Relaxed structures from a DFT study of Al(CH3CH(CH2)CH3)(acac) adsorbed on Al/Rh-terminated RhAl(110)

They can include metastable forms and reference structures, such as a clean host or a free molecule. Learned potentials proposed many of the starting structures, and made any amorphous part.

A slab (Al57C9H16O2Rh56), relaxed in rev-vdW-DF2 with the first 56 atoms held:
140
Lattice="14.6469 0 0 -4.8823 12.0831 0 0 0 25" pbc="T T F"
Al 3.662 0 6
Al 10.985 0 6
Rh 1.221 0.863 6
Rh 8.544 0.863 6
Al 6.103 1.726 6
Al 13.426 1.726 6
Rh 3.662 2.589 6
Rh 10.985 2.589 6
Al 1.221 3.452 6
Al 8.544 3.452 6
Rh -1.221 4.315 6
Rh 6.103 4.315 6
Al 3.662 5.178 6
Al 10.985 5.178 6
Rh 1.221 6.042 6
Rh 8.544 6.042 6
Al -1.221 6.905 6
Al 6.103 6.905 6
Rh 3.662 7.768 6
Rh 10.985 7.768 6
Al 1.221 8.631 6
Al 8.544 8.631 6
Rh -1.221 9.494 6
Rh 6.103 9.494 6
Al -3.662 10.357 6
Al 3.662 10.357 6
Rh 1.221 11.22 6
Rh 8.544 11.22 6
Al 0 0 8.114
Al 7.323 0 8.114
Rh 4.882 0.863 8.114
Rh 12.206 0.863 8.114
Al 2.441 1.726 8.114
Al 9.765 1.726 8.114
Rh 0 2.589 8.114
Rh 7.323 2.589 8.114
Al 4.882 3.452 8.114
Al 12.206 3.452 8.114
Rh 2.441 4.315 8.114
Rh 9.765 4.315 8.114
Al 0 5.178 8.114
Al 7.323 5.178 8.114
Rh -2.441 6.042 8.114
Rh 4.882 6.042 8.114
Al 2.441 6.905 8.114
Al 9.765 6.905 8.114
Rh 0 7.768 8.114
Rh 7.323 7.768 8.114
Al -2.441 8.631 8.114
Al 4.882 8.631 8.114
Rh 2.441 9.494 8.114
Rh 9.765 9.494 8.114
Al 0 10.357 8.114
Al 7.323 10.357 8.114
Rh -2.441 11.22 8.114
Rh 4.882 11.22 8.114
Rh 1.215 0.858 10.184
Rh 8.553 0.854 10.197
Al 6.102 1.746 10.222
Al 13.422 1.717 10.241
Rh 3.653 2.584 10.164
Rh 10.992 2.581 10.179
Al 1.218 3.443 10.234
Al 8.553 3.467 10.221
Rh -1.223 4.309 10.178
Rh 6.099 4.326 10.162
Al 3.663 5.167 10.231
Al 10.989 5.18 10.236
Rh 1.217 6.036 10.174
Rh 8.553 6.046 10.177
Al -1.225 6.902 10.235
Al 6.11 6.902 10.233
Rh 3.654 7.781 10.172
Rh 10.988 7.772 10.183
Al 1.217 8.627 10.249
Al 8.544 8.635 10.233
Rh -1.206 9.497 10.203
Rh 6.094 9.519 10.189
Al -3.661 10.355 10.243
Rh 1.237 11.197 10.241
Rh 8.539 11.219 10.189
Al -1.229 12.074 10.229
Al 3.656 10.35 10.279
Al 6.093 12.072 10.274
Rh 4.859 0.902 12.247
Rh -0.002 2.574 12.242
Rh 7.324 2.682 12.206
Rh 2.432 4.293 12.238
Rh 9.775 4.32 12.239
Rh 4.896 6.008 12.235
Rh 12.206 6.036 12.245
Rh -0.007 7.742 12.232
Rh 7.346 7.767 12.238
Rh 9.757 9.49 12.245
Rh -2.433 11.218 12.245
Al 7.323 0.143 12.325
Rh 12.197 0.851 12.263
Al 2.444 1.721 12.449
Al 9.786 1.737 12.368
Al 4.865 3.442 12.432
Al 12.207 3.454 12.419
Al -0.005 5.152 12.404
Al 7.334 5.213 12.431
Al 2.473 6.818 12.365
Al 9.777 6.9 12.43
Al 4.945 8.545 12.363
Al -2.446 8.63 12.405
Rh 2.498 9.316 12.392
Al 7.304 10.353 12.437
Rh 4.787 11.129 12.396
Al -4.874 12.073 12.415
Al -0.002 10.383 12.56
O 7.517 0.197 14.202
C 3.671 11.279 14.341
O 0.629 10.486 14.404
Al 5.665 0.273 14.531
C 1.698 9.556 14.462
C 3.073 9.937 14.473
H 0.366 7.868 14.758
H 3.742 9.194 14.919
C 1.262 8.326 15.218
H 9.968 0.563 15.253
H 2.057 7.568 15.264
C 4.65 11.656 15.438
H 5.47 10.926 15.49
H 4.634 2.06 16.001
C 4.938 1.018 16.208
H 0.986 8.623 16.246
H 3.993 0.458 16.356
H 4.135 11.676 16.416
H 7.638 1.641 16.518
H 1.993 11.204 16.987
H 6.665 2.944 17.227
C 6.998 1.905 17.374
C 5.799 0.959 17.479
C 1.354 11.608 17.792
H 0.484 10.94 17.89
H 5.181 1.303 18.332
H 7.617 1.874 18.284
H 1.931 11.556 18.728

A slab (Al57C9H16O2Rh56), relaxed in rev-vdW-DF2 with the first 56 atoms held:
140
Lattice="14.6469 0 0 -4.8823 12.0831 0 0 0 25" pbc="T T F"
Al 3.662 0 6
Al 10.985 0 6
Rh 1.221 0.863 6
Rh 8.544 0.863 6
Al 6.103 1.726 6
Al 13.426 1.726 6
Rh 3.662 2.589 6
Rh 10.985 2.589 6
Al 1.221 3.452 6
Al 8.544 3.452 6
Rh -1.221 4.315 6
Rh 6.103 4.315 6
Al 3.662 5.178 6
Al 10.985 5.178 6
Rh 1.221 6.042 6
Rh 8.544 6.042 6
Al -1.221 6.905 6
Al 6.103 6.905 6
Rh 3.662 7.768 6
Rh 10.985 7.768 6
Al 1.221 8.631 6
Al 8.544 8.631 6
Rh -1.221 9.494 6
Rh 6.103 9.494 6
Al -3.662 10.357 6
Al 3.662 10.357 6
Rh 1.221 11.22 6
Rh 8.544 11.22 6
Al 0 0 8.114
Al 7.323 0 8.114
Rh 4.882 0.863 8.114
Rh 12.206 0.863 8.114
Al 2.441 1.726 8.114
Al 9.765 1.726 8.114
Rh 0 2.589 8.114
Rh 7.323 2.589 8.114
Al 4.882 3.452 8.114
Al 12.206 3.452 8.114
Rh 2.441 4.315 8.114
Rh 9.765 4.315 8.114
Al 0 5.178 8.114
Al 7.323 5.178 8.114
Rh -2.441 6.042 8.114
Rh 4.882 6.042 8.114
Al 2.441 6.905 8.114
Al 9.765 6.905 8.114
Rh 0 7.768 8.114
Rh 7.323 7.768 8.114
Al -2.441 8.631 8.114
Al 4.882 8.631 8.114
Rh 2.441 9.494 8.114
Rh 9.765 9.494 8.114
Al 0 10.357 8.114
Al 7.323 10.357 8.114
Rh -2.441 11.22 8.114
Rh 4.882 11.22 8.114
Al 10.978 0.013 10.234
Rh 1.241 0.844 10.185
Rh 8.533 0.866 10.181
Al 6.092 1.724 10.241
Al 13.423 1.737 10.232
Rh 3.661 2.582 10.185
Rh 10.976 2.597 10.176
Al 1.22 3.446 10.235
Al 8.542 3.456 10.242
Rh -1.222 4.313 10.162
Rh 6.104 4.314 10.184
Al 3.664 5.172 10.241
Al 10.973 5.175 10.228
Rh 1.236 6.026 10.17
Rh 8.55 6.054 10.2
Al -1.2 6.895 10.223
Al 6.103 6.902 10.235
Rh 3.669 7.767 10.18
Rh 10.966 7.79 10.237
Al 1.235 8.628 10.222
Al 8.539 8.631 10.25
Rh -1.225 9.505 10.197
Rh 6.097 9.499 10.179
Al 3.658 10.36 10.234
Rh 1.214 11.225 10.179
Rh 8.553 11.209 10.175
Al -3.67 10.357 10.281
Al -1.236 12.079 10.273
Rh 12.181 0.899 12.235
Rh 0.002 2.604 12.238
Rh 7.309 2.586 12.244
Rh 2.437 4.304 12.248
Rh 9.764 4.324 12.245
Rh -2.412 6.006 12.245
Rh 4.887 6.037 12.246
Rh 0.088 7.73 12.21
Rh 7.303 7.769 12.233
Rh 2.443 9.498 12.238
Rh 4.861 11.234 12.242
Rh 4.866 0.859 12.263
Al -2.318 8.585 12.301
Al 7.314 -0.001 12.421
Al 14.587 0.085 12.364
Al 2.424 1.711 12.444
Al 9.755 1.74 12.418
Al 4.868 3.457 12.419
Al 12.216 3.465 12.448
Al -0.005 5.165 12.434
Al 7.329 5.176 12.407
Al 2.477 6.881 12.422
Al 4.866 8.638 12.41
Rh 9.62 9.604 12.395
Al 0.012 10.376 12.366
Al 7.256 10.421 12.368
Rh -2.556 11.175 12.398
Al 9.793 6.896 12.574
O -2.182 8.76 14.161
C -2.772 10.068 14.336
O 10.119 7.459 14.421
Al -2.712 6.996 14.521
C 9.595 8.779 14.469
C 10.41 9.951 14.468
H 7.564 8.082 14.783
H 9.933 10.829 14.917
H 0.14 7.524 15.068
C 8.293 8.781 15.232
H 7.842 9.782 15.269
H -1.009 10.897 15.285
H -0.454 5.117 15.368
C -2.086 10.804 15.472
H -2.503 11.813 15.593
H 1.383 6.697 16.033
C 0.325 7.006 16.028
C -0.608 5.809 16.224
C -2.084 6.245 16.227
H 8.488 8.435 16.263
H -2.231 10.243 16.416
H 11.913 5.384 16.469
H 0.183 7.746 16.834
H -2.247 6.99 17.032
H 0.807 4.695 17.466
C -0.24 5.037 17.495
H -0.884 4.155 17.623
H -0.363 5.677 18.384

A slab (Al57C9H16O2Rh56), relaxed in rev-vdW-DF2 with the first 56 atoms held:
140
Lattice="14.6469 0 0 -4.8823 12.0831 0 0 0 25" pbc="T T F"
Al 3.662 0 6
Al 10.985 0 6
Rh 1.221 0.863 6
Rh 8.544 0.863 6
Al 6.103 1.726 6
Al 13.426 1.726 6
Rh 3.662 2.589 6
Rh 10.985 2.589 6
Al 1.221 3.452 6
Al 8.544 3.452 6
Rh -1.221 4.315 6
Rh 6.103 4.315 6
Al 3.662 5.178 6
Al 10.985 5.178 6
Rh 1.221 6.042 6
Rh 8.544 6.042 6
Al -1.221 6.905 6
Al 6.103 6.905 6
Rh 3.662 7.768 6
Rh 10.985 7.768 6
Al 1.221 8.631 6
Al 8.544 8.631 6
Rh -1.221 9.494 6
Rh 6.103 9.494 6
Al -3.662 10.357 6
Al 3.662 10.357 6
Rh 1.221 11.22 6
Rh 8.544 11.22 6
Al 0 0 8.114
Al 7.323 0 8.114
Rh 4.882 0.863 8.114
Rh 12.206 0.863 8.114
Al 2.441 1.726 8.114
Al 9.765 1.726 8.114
Rh 0 2.589 8.114
Rh 7.323 2.589 8.114
Al 4.882 3.452 8.114
Al 12.206 3.452 8.114
Rh 2.441 4.315 8.114
Rh 9.765 4.315 8.114
Al 0 5.178 8.114
Al 7.323 5.178 8.114
Rh -2.441 6.042 8.114
Rh 4.882 6.042 8.114
Al 2.441 6.905 8.114
Al 9.765 6.905 8.114
Rh 0 7.768 8.114
Rh 7.323 7.768 8.114
Al -2.441 8.631 8.114
Al 4.882 8.631 8.114
Rh 2.441 9.494 8.114
Rh 9.765 9.494 8.114
Al 0 10.357 8.114
Al 7.323 10.357 8.114
Rh -2.441 11.22 8.114
Rh 4.882 11.22 8.114
Rh 1.228 0.858 10.179
Rh 8.535 0.872 10.173
Al 13.431 1.723 10.234
Rh 3.668 2.579 10.197
Rh 10.991 2.583 10.179
Al 1.205 3.454 10.22
Al 8.549 3.452 10.248
Rh -1.227 4.316 10.18
Rh 6.12 4.293 10.24
Al 3.641 5.188 10.223
Al 10.986 5.182 10.235
Rh 8.537 6.028 10.201
Rh 1.204 6.058 10.168
Al -1.223 6.911 10.241
Al 6.113 6.907 10.23
Rh 3.663 7.769 10.162
Rh 10.984 7.77 10.184
Al 1.221 8.637 10.234
Al 8.546 8.627 10.241
Rh -1.22 9.501 10.184
Rh 6.112 9.486 10.176
Al 3.665 10.345 10.232
Al -3.651 10.36 10.24
Rh 1.2 11.239 10.185
Rh 8.555 11.217 10.181
Al 6.111 12.07 10.233
Al 3.677 0.006 10.274
Al 6.111 1.727 10.281
Rh 12.228 0.849 12.241
Rh 0 2.586 12.238
Rh 2.352 4.349 12.205
Rh 9.788 4.312 12.232
Rh -2.444 6.046 12.245
Rh 4.848 6.077 12.25
Rh 0.003 7.78 12.247
Rh 7.324 7.761 12.245
Rh 2.439 9.478 12.237
Rh 9.778 9.498 12.244
Rh 4.907 11.182 12.235
Al 4.751 3.501 12.315
Rh -2.424 11.225 12.262
Al 0.011 0.002 12.421
Rh 5 0.915 12.4
Al 2.429 1.71 12.37
Al 9.834 1.658 12.364
Rh 7.472 2.476 12.39
Al 12.225 3.446 12.408
Al -0.032 5.201 12.428
Al 2.441 6.913 12.436
Al 9.761 6.908 12.406
Al -2.428 8.628 12.418
Al 4.872 8.618 12.445
Al 7.334 10.344 12.419
Al 0.017 10.373 12.441
Al 2.502 11.996 12.363
Al 7.293 5.19 12.558
O 4.634 3.329 14.18
C 5.229 2.022 14.344
O 6.984 4.626 14.4
C 6.694 2.138 14.472
C 7.511 3.308 14.454
Al 5.166 5.097 14.534
H 9.548 4.006 14.732
H 7.172 1.261 14.92
H 9.273 2.312 15.245
C 8.822 3.314 15.2
H 3.469 1.168 15.276
C 4.545 1.265 15.466
H 4.968 0.256 15.569
H 4.229 6.898 16.036
H 8.646 3.675 16.23
C 4.527 5.855 16.243
H 4.688 1.808 16.419
H 7.324 6.255 16.4
H 3.585 5.315 16.466
H 6.373 3.873 17.022
H 6.456 7.696 16.974
C 6.72 6.659 17.23
C 5.465 5.812 17.46
C 5.827 4.374 17.841
H 4.924 3.78 18.052
H 7.356 6.683 18.128
H 4.926 6.25 18.323
H 6.47 4.342 18.733

A slab (Al57C9H16O2Rh56), relaxed in rev-vdW-DF2 with the first 56 atoms held:
140
Lattice="14.6469 0 0 -4.8823 12.0831 0 0 0 25" pbc="T T F"
Al 3.662 0 6
Al 10.985 0 6
Rh 1.221 0.863 6
Rh 8.544 0.863 6
Al 6.103 1.726 6
Al 13.426 1.726 6
Rh 3.662 2.589 6
Rh 10.985 2.589 6
Al 1.221 3.452 6
Al 8.544 3.452 6
Rh -1.221 4.315 6
Rh 6.103 4.315 6
Al 3.662 5.178 6
Al 10.985 5.178 6
Rh 1.221 6.042 6
Rh 8.544 6.042 6
Al -1.221 6.905 6
Al 6.103 6.905 6
Rh 3.662 7.768 6
Rh 10.985 7.768 6
Al 1.221 8.631 6
Al 8.544 8.631 6
Rh -1.221 9.494 6
Rh 6.103 9.494 6
Al -3.662 10.357 6
Al 3.662 10.357 6
Rh 1.221 11.22 6
Rh 8.544 11.22 6
Al 0 0 8.114
Al 7.323 0 8.114
Rh 4.882 0.863 8.114
Rh 12.206 0.863 8.114
Al 2.441 1.726 8.114
Al 9.765 1.726 8.114
Rh 0 2.589 8.114
Rh 7.323 2.589 8.114
Al 4.882 3.452 8.114
Al 12.206 3.452 8.114
Rh 2.441 4.315 8.114
Rh 9.765 4.315 8.114
Al 0 5.178 8.114
Al 7.323 5.178 8.114
Rh -2.441 6.042 8.114
Rh 4.882 6.042 8.114
Al 2.441 6.905 8.114
Al 9.765 6.905 8.114
Rh 0 7.768 8.114
Rh 7.323 7.768 8.114
Al -2.441 8.631 8.114
Al 4.882 8.631 8.114
Rh 2.441 9.494 8.114
Rh 9.765 9.494 8.114
Al 0 10.357 8.114
Al 7.323 10.357 8.114
Rh -2.441 11.22 8.114
Rh 4.882 11.22 8.114
Al 3.663 0.003 10.234
Al 10.964 0.008 10.22
Rh 1.214 0.851 10.202
Rh 8.527 0.879 10.168
Al 6.101 1.733 10.241
Al 13.438 1.73 10.228
Rh 3.66 2.591 10.184
Rh 10.986 2.591 10.161
Al 1.223 3.449 10.242
Al 8.544 3.459 10.235
Rh -1.211 4.308 10.177
Rh 6.103 4.323 10.185
Al 3.672 5.181 10.24
Al 10.987 5.167 10.232
Rh 1.231 6.039 10.181
Rh 8.523 6.062 10.187
Al -1.213 6.891 10.234
Rh 3.669 7.763 10.179
Rh 10.976 7.777 10.174
Al 1.225 8.627 10.234
Rh -1.214 9.488 10.179
Rh 6.109 9.483 10.197
Al -3.657 10.356 10.249
Al 3.646 10.359 10.22
Rh 1.214 11.221 10.18
Rh 8.562 11.196 10.238
Al 6.118 6.91 10.275
Al 8.552 8.632 10.282
Rh 4.88 0.868 12.245
Rh 12.173 0.897 12.239
Rh 0 2.582 12.248
Rh 7.328 2.601 12.247
Rh 2.455 4.32 12.245
Rh 9.761 4.3 12.238
Rh -2.417 6.003 12.236
Rh 0.022 7.754 12.242
Rh 2.441 9.491 12.238
Rh -2.416 11.217 12.231
Rh 4.794 11.254 12.204
Rh 4.899 6.046 12.263
Al 7.192 10.405 12.314
Al 7.291 0.023 12.427
Al 2.438 1.73 12.405
Al 9.766 1.734 12.435
Al 4.897 3.449 12.418
Al 12.191 3.438 12.443
Al 0.01 5.166 12.419
Al 7.339 5.196 12.444
Al 9.825 6.818 12.365
Al 2.452 6.907 12.421
Rh 7.439 7.823 12.402
Al -2.372 8.564 12.368
Al 4.871 8.614 12.371
Rh 9.913 9.381 12.394
Al 0.019 10.35 12.409
Al 14.62 0.007 12.556
O 7.073 10.244 14.183
C 7.666 8.934 14.345
O 9.429 11.537 14.403
C 9.131 9.049 14.47
C 9.95 10.218 14.461
Al 7.615 12.008 14.52
H -2.663 10.912 14.763
H 9.608 8.171 14.92
C -3.394 10.22 15.22
H -0.574 2.307 15.31
H 5.909 8.09 15.292
H -2.944 9.218 15.268
H 11.616 2.713 15.397
C 6.986 8.188 15.476
H 7.409 7.18 15.59
C 11.925 0.739 16.216
C -1.059 2.65 16.241
H -3.585 10.579 16.248
C 12.107 2.266 16.287
H -0.924 3.742 16.297
H 10.858 0.478 16.351
H 7.131 8.742 16.424
H 12.469 0.262 17.055
H -0.514 2.197 17.087
H 10.355 2.619 17.541
C 11.428 2.862 17.524
H 11.531 3.959 17.547
H 11.88 2.46 18.446
